Relaxed structures: R-3c AlF3(01-12) on Pm-3m Ca3SnO(100)

2 cells of AlF3(01-12) on 2 of Ca3SnO(100), with [2-1-10] along [001]; the film is strained by +0.3% and −3.8% in the plane and +0.0% along its normal. The learned potential PET-MAD placed the film on the substrate, for up to three pairs of terminations. DFT then relaxed up to 6 Å on each side of the interface, with the rest of the substrate held and the rest of the film rigid, and the same atoms of each slab alone.

The interface (24 Al, 30 Ca, 72 F, 10 O and 10 Sn atoms), relaxed in r2SCAN+rVV10:
146
Lattice="0 4.8088 0 -9.6175 0 0 0 0 60.48" pbc="T T F"
O -2.347 2.407 7.409
Ca -2.869 4.805 7.424
Ca -0.239 2.405 7.459
Sn -0.009 0.001 9.537
Ca -6.953 2.404 9.641
Ca -2.686 2.403 9.695
Sn -4.825 0 9.872
O -7.233 2.403 12.049
Ca -0.005 2.406 11.974
Ca -7.229 0.001 12.061
Ca -2.39 0.001 12.1
O -2.388 2.403 12.126
Ca -4.811 2.406 12.189
Sn -4.809 0 14.486
Sn 0 0 14.486
Ca -7.213 2.404 14.486
Ca -2.404 2.404 14.486
Ca -7.213 0 16.891
Ca -2.404 0 16.891
O -7.213 2.404 16.891
Ca -4.809 2.404 16.891
O -2.404 2.404 16.891
Ca 0 2.404 16.891
Sn -4.809 0 19.295
Sn 0 0 19.295
Ca -7.213 2.404 19.295
Ca -2.404 2.404 19.295
Ca -7.213 0 21.699
Ca -2.404 0 21.699
O -7.213 2.404 21.699
Ca -4.809 2.404 21.699
O -2.404 2.404 21.699
Ca 0 2.404 21.699
Sn -4.809 0 24.104
Sn 0 0 24.104
Ca -7.213 2.404 24.104
Ca -2.404 2.404 24.104
Ca -7.207 0 26.449
Ca -0.018 2.401 26.398
O -7.211 2.402 26.468
Ca -4.805 2.4 26.616
O -2.417 2.402 26.566
Ca -2.417 4.806 26.555
Sn -9.586 4.802 28.75
Ca -7.452 2.423 28.777
Ca -2.115 2.4 28.973
Sn -4.946 4.794 29.048
Ca -4.999 2.373 31.203
Ca -7.789 0.111 31.452
O -6.975 2.218 32.223
F -9.613 0.801 32.533
F -4.282 0.833 32.633
F -8.622 3.646 33.743
F -6.18 4.205 33.737
F -3.815 3.488 33.818
F -1.474 4.075 33.834
Al -7.145 2.603 33.946
Al -9.605 0.283 34.175
Al -4.72 0.302 34.218
F -8.107 1.184 34.542
Al -2.381 2.719 34.474
F -5.66 1.773 34.582
F -0.925 1.787 34.603
F -3.212 1.19 34.766
F -7.3 3.147 35.838
F -4.86 4.576 35.931
F -0.143 4.603 35.912
F -2.522 3.334 36.064
F -6.505 1.199 37.275
F -1.709 1.235 37.291
F -8.921 1.782 37.264
F -4.094 1.786 37.288
Al -7.431 2.7 37.582
Al -5.035 0.294 37.661
Al -0.219 0.301 37.654
Al -2.633 2.715 37.733
F -5.957 3.609 38.007
F -8.359 4.183 37.983
F -1.14 3.63 38.08
F -3.552 4.21 38.086
F -5.159 0.791 39.39
F -0.35 0.791 39.39
F -7.583 2.197 39.389
F -2.775 2.197 39.389
F -6.744 4.18 40.747
F -1.935 4.18 40.747
F -9.151 3.614 40.756
F -4.342 3.614 40.756
Al -5.265 0.292 41.118
Al -0.456 0.292 41.118
Al -7.67 2.696 41.118
Al -2.861 2.696 41.118
F -8.595 1.213 41.49
F -3.787 1.213 41.49
F -6.189 1.778 41.478
F -1.38 1.778 41.478
F -7.753 3.196 42.846
F -2.945 3.196 42.846
F -5.369 4.602 42.846
F -0.561 4.602 42.846
F -6.937 1.209 44.213
F -2.128 1.209 44.213
F -9.339 1.775 44.204
F -4.53 1.775 44.204
Al -5.456 0.292 44.575
Al -0.647 0.292 44.575
Al -7.86 2.696 44.575
Al -3.051 2.696 44.575
F -6.381 3.617 44.946
F -1.573 3.617 44.946
F -8.783 4.183 44.935
F -3.975 4.183 44.935
F -5.539 0.791 46.303
F -0.73 0.791 46.303
F -7.964 2.197 46.303
F -3.155 2.197 46.303
F -9.531 3.614 47.67
F -4.723 3.614 47.67
F -7.125 4.18 47.661
F -2.316 4.18 47.661
Al -5.646 0.299 47.995
Al -0.837 0.299 47.995
Al -8.057 2.705 48.082
Al -3.248 2.705 48.082
F -8.978 1.203 48.418
F -4.169 1.203 48.418
F -6.57 1.778 48.414
F -1.761 1.778 48.414
F -5.778 4.552 49.694
F -0.969 4.552 49.694
F -8.169 3.175 49.838
F -3.361 3.175 49.838
F -7.307 1.266 51.226
F -2.498 1.266 51.226
F -4.977 1.792 51.16
F -0.168 1.792 51.16
Al -5.871 0.286 51.334
Al -1.062 0.286 51.334
Al -8.303 2.729 51.703
Al -3.494 2.729 51.703
F -9.262 4.27 51.91
F -4.454 4.27 51.91
F -6.826 3.759 51.956
F -2.017 3.759 51.956
F -8.454 2.215 53.286
F -3.645 2.215 53.286

The strained slab of R-3c AlF3(01-12) alone (24 Al and 72 F atoms), relaxed in r2SCAN+rVV10:
96
Lattice="0 4.8088 0 -9.6175 0 0 0 0 34.56" pbc="T T F"
F -9.529 0.78 6.869
F -4.807 0.789 6.867
F -8.755 3.522 8.239
F -3.934 3.546 8.216
F -6.38 4.039 8.194
F -1.562 4.041 8.165
Al -4.91 0.266 8.444
Al -0.084 0.262 8.442
Al -7.332 2.7 8.802
Al -2.521 2.711 8.788
F -1.086 1.728 8.901
F -8.225 1.199 8.996
F -3.42 1.207 8.953
F -5.898 1.725 8.954
F -5.036 4.627 10.297
F -0.22 4.625 10.296
F -2.619 3.247 10.429
F -7.428 3.253 10.437
F -6.632 1.219 11.711
F -1.827 1.213 11.713
F -9.028 1.785 11.711
F -4.224 1.788 11.705
Al -5.149 0.291 12.045
Al -0.339 0.288 12.045
Al -7.556 2.698 12.135
Al -2.749 2.696 12.132
F -6.067 3.616 12.47
F -1.259 3.613 12.467
F -8.479 4.194 12.467
F -3.677 4.189 12.468
F -5.27 0.773 13.82
F -0.462 0.773 13.82
F -7.695 2.179 13.819
F -2.886 2.179 13.819
F -9.263 3.596 15.186
F -4.454 3.596 15.186
F -6.856 4.162 15.177
F -2.047 4.162 15.177
Al -5.377 0.274 15.548
Al -0.568 0.274 15.548
Al -7.782 2.678 15.548
Al -2.973 2.678 15.548
F -8.707 1.195 15.92
F -3.898 1.195 15.92
F -6.3 1.76 15.908
F -1.492 1.76 15.908
F -7.865 3.177 17.276
F -3.056 3.177 17.276
F -5.481 4.584 17.276
F -0.672 4.584 17.276
F -7.049 1.191 18.643
F -2.24 1.191 18.643
F -9.45 1.757 18.634
F -4.642 1.757 18.634
Al -5.568 0.274 19.005
Al -0.759 0.274 19.005
Al -7.971 2.678 19.005
Al -3.163 2.678 19.005
F -6.493 3.599 19.377
F -1.684 3.599 19.377
F -8.895 4.164 19.365
F -4.086 4.164 19.365
F -5.651 0.773 20.733
F -0.842 0.773 20.733
F -8.076 2.179 20.733
F -3.267 2.179 20.733
F -4.835 3.596 22.1
F -0.026 3.596 22.1
F -7.236 4.162 22.091
F -2.428 4.162 22.091
Al -5.758 0.281 22.425
Al -0.949 0.281 22.425
Al -8.169 2.687 22.512
Al -3.36 2.687 22.512
F -9.09 1.185 22.848
F -4.281 1.185 22.848
F -6.682 1.76 22.844
F -1.873 1.76 22.844
F -5.889 4.534 24.124
F -1.081 4.534 24.124
F -8.281 3.157 24.267
F -3.472 3.157 24.267
F -5.089 1.773 25.59
F -0.28 1.773 25.59
F -7.419 1.248 25.656
F -2.61 1.248 25.656
Al -5.982 0.268 25.764
Al -1.174 0.268 25.764
Al -8.415 2.711 26.133
Al -3.606 2.711 26.133
F -9.374 4.252 26.34
F -4.565 4.252 26.34
F -6.938 3.74 26.386
F -2.129 3.74 26.386
F -8.566 2.197 27.716
F -3.757 2.197 27.716
